Relaxed structures: Cmcm YGe3(021) on P4/nmm ZrSiSe(001)

2 cells of YGe3(021) on 7 of ZrSiSe(001), with [100] along [120]; the film is strained by +2.6% and −0.9% in the plane and −0.2% along its normal. The learned potential PET-MAD placed the film on the substrate, for up to three pairs of terminations. DFT then relaxed up to 6 Å on each side of the interface, with the rest of the substrate held and the rest of the film rigid, and the same atoms of each slab alone.

The interface (48 Ge, 28 Se, 28 Si, 16 Y and 28 Zr atoms), relaxed in r2SCAN+rVV10:
148
Lattice="3.6095 7.2191 0 -10.8286 3.6095 0 0 0 44.8" pbc="T T F"
Se -9.026 3.612 7.092
Se -5.417 3.612 7.092
Se -1.807 3.612 7.092
Se 1.802 3.612 7.092
Se -5.417 7.221 7.092
Se -1.807 7.221 7.092
Se 1.802 7.221 7.092
Zr -3.612 1.806 8.221
Zr -0.002 1.806 8.221
Zr -7.221 5.416 8.221
Zr -3.612 5.416 8.221
Zr -0.002 5.416 8.221
Zr -7.221 9.025 8.221
Zr -3.612 9.025 8.221
Si -0.003 0.001 10.366
Si -1.808 1.804 10.366
Si -7.221 3.61 10.366
Si -3.612 3.61 10.366
Si -0.002 3.61 10.366
Si -9.028 5.413 10.366
Si -5.418 5.413 10.366
Si -1.808 5.413 10.366
Si 1.801 5.413 10.366
Si -7.221 7.22 10.366
Si -3.612 7.22 10.366
Si -0.002 7.22 10.366
Si -5.418 9.023 10.366
Si -1.808 9.023 10.366
Zr -9.024 3.61 12.518
Zr -5.414 3.61 12.518
Zr -1.805 3.61 12.518
Zr 1.805 3.61 12.518
Zr -5.414 7.219 12.518
Zr -1.805 7.219 12.518
Zr 1.805 7.219 12.518
Se -3.61 1.805 13.552
Se 0 1.805 13.552
Se -7.219 5.414 13.552
Se -3.61 5.414 13.552
Se 0 5.414 13.552
Se -7.219 9.024 13.552
Se -3.609 9.024 13.552
Se -9.024 3.61 15.715
Se -5.414 3.61 15.715
Se -1.805 3.61 15.715
Se 1.805 3.61 15.715
Se -5.414 7.219 15.715
Se -1.805 7.219 15.715
Se 1.805 7.219 15.715
Zr -3.61 1.805 16.749
Zr 0 1.805 16.749
Zr -7.219 5.414 16.749
Zr -3.61 5.414 16.749
Zr 0 5.414 16.749
Zr -7.219 9.024 16.749
Zr -3.609 9.024 16.749
Si -1.798 1.804 18.892
Si -10.815 3.608 18.896
Si -7.222 3.614 18.91
Si -3.607 3.614 18.888
Si 0.008 3.609 18.891
Si -9.016 5.413 18.911
Si -5.416 5.422 18.908
Si -1.803 5.414 18.9
Si 1.813 5.414 18.889
Si -7.212 7.221 18.897
Si -3.607 7.224 18.909
Si 0.004 7.215 18.888
Si -5.405 9.027 18.921
Si -1.804 9.018 18.902
Zr -5.411 3.611 21.012
Zr -1.791 3.606 21.02
Zr 1.807 3.611 21.013
Zr -1.795 7.198 21.04
Zr 1.832 7.218 21
Zr -9.027 3.614 21.071
Zr -5.415 7.244 21.064
Se -3.592 1.778 21.997
Se -7.217 5.44 22.148
Se 0.03 5.39 22.1
Se -0.007 1.825 22.18
Se -3.651 5.405 22.163
Se -3.532 9.031 22.227
Se -7.221 9.05 22.161
Ge -6.544 6.855 24.389
Ge -3.052 2.829 24.5
Ge -1.218 6.49 24.518
Ge -8.507 3.369 24.594
Y -5.823 1.992 25.144
Y -3.95 5.579 25.131
Ge -8.568 7.978 25.25
Ge 0.381 0.876 25.568
Y -0.589 3.774 25.799
Y 1.197 7.37 25.918
Ge -6.682 4.734 26.037
Ge -4.845 8.409 26.172
Ge -7.067 9.359 26.799
Ge -3.475 3.015 26.905
Ge -8.729 5.918 26.857
Ge -1.725 6.676 26.91
Ge -7.045 2.652 27.947
Ge -5.231 6.254 27.959
Ge -1.51 1.984 28.081
Ge 0.272 5.569 28.068
Ge -7.209 7.37 28.948
Ge -8.989 3.772 28.997
Y -2.762 4.94 29.005
Y -0.942 8.552 29.011
Y 0.814 2.999 29.588
Y 2.618 6.609 29.588
Ge -5.49 4.115 29.762
Ge -3.685 7.725 29.762
Ge -2.221 2.352 30.479
Ge -0.416 5.962 30.479
Ge -7.537 5.218 30.619
Ge -5.732 8.828 30.619
Ge -5.809 2.044 31.603
Ge -4.004 5.654 31.603
Ge -0.309 1.3 31.742
Ge 1.496 4.91 31.742
Ge -7.86 3.139 32.456
Ge -6.055 6.749 32.456
Y -1.531 4.255 32.63
Y 0.274 7.864 32.63
Ge -4.318 3.507 33.246
Y -8.814 5.957 33.223
Ge -2.514 7.116 33.246
Y -7.01 9.567 33.223
Ge -1.028 1.707 34.135
Ge 0.777 5.316 34.135
Ge -6.334 4.581 34.205
Ge -4.53 8.191 34.205
Ge -9.939 4.275 35.385
Ge -2.771 4.936 35.363
Ge -8.135 7.884 35.385
Ge -0.966 8.545 35.363
Ge -6.639 2.528 36.077
Ge -4.834 6.137 36.077
Y -0.13 3.501 36.386
Y 1.674 7.111 36.386
Ge -2.997 2.782 36.837
Ge -1.192 6.392 36.837
Y -7.528 5.28 36.866
Y -5.724 8.89 36.866
Ge -4.99 3.921 37.611
Ge -3.185 7.531 37.611
Ge -10.23 4.419 37.817
Ge -8.426 8.029 37.817

The strained slab of Cmcm YGe3(021) alone (48 Ge and 16 Y atoms), relaxed in r2SCAN+rVV10:
64
Lattice="3.6095 7.2191 0 -10.8286 3.6095 0 0 0 26.88" pbc="T T F"
Ge -3.052 2.85 6.754
Ge -1.247 6.46 6.754
Ge -8.336 3.34 6.913
Ge -6.531 6.95 6.913
Y -5.755 1.992 7.639
Y -3.95 5.601 7.639
Ge -10.302 4.537 7.656
Ge -8.497 8.146 7.656
Y -0.538 3.78 8.173
Y 1.266 7.39 8.173
Ge -6.663 4.742 8.497
Ge -4.859 8.352 8.497
Ge -8.713 5.998 9.148
Ge -6.908 9.608 9.148
Ge -3.401 3.031 9.177
Ge -1.596 6.64 9.177
Ge -1.464 1.97 10.407
Ge -6.995 2.727 10.352
Ge 0.34 5.58 10.407
Ge -5.19 6.336 10.352
Ge -8.984 3.771 11.332
Y -2.723 4.968 11.319
Ge -7.179 7.38 11.332
Y -0.918 8.577 11.319
Y 0.843 3.037 11.921
Y 2.648 6.647 11.921
Ge -5.46 4.153 12.095
Ge -3.655 7.763 12.095
Ge -2.191 2.39 12.812
Ge -0.386 6 12.812
Ge -7.507 5.256 12.951
Ge -5.703 8.866 12.951
Ge -5.779 2.082 13.935
Ge -3.974 5.692 13.935
Ge -0.279 1.338 14.075
Ge 1.526 4.948 14.075
Ge -7.83 3.177 14.789
Ge -6.025 6.787 14.789
Y -1.501 4.293 14.962
Y 0.304 7.902 14.962
Ge -4.288 3.545 15.579
Y -8.784 5.995 15.556
Ge -2.484 7.154 15.579
Y -6.98 9.605 15.556
Ge -0.998 1.745 16.468
Ge -6.304 4.619 16.538
Ge 0.807 5.354 16.468
Ge -4.5 8.229 16.538
Ge -9.909 4.313 17.718
Ge -2.741 4.974 17.696
Ge -8.105 7.922 17.718
Ge -0.936 8.583 17.696
Ge -6.609 2.566 18.41
Ge -4.804 6.175 18.41
Y -0.1 3.539 18.719
Y 1.704 7.149 18.719
Ge -2.967 2.82 19.17
Y -7.498 5.318 19.198
Ge -1.162 6.43 19.17
Y -5.694 8.928 19.198
Ge -4.96 3.959 19.944
Ge -3.155 7.569 19.944
Ge -10.2 4.457 20.15
Ge -8.396 8.067 20.15
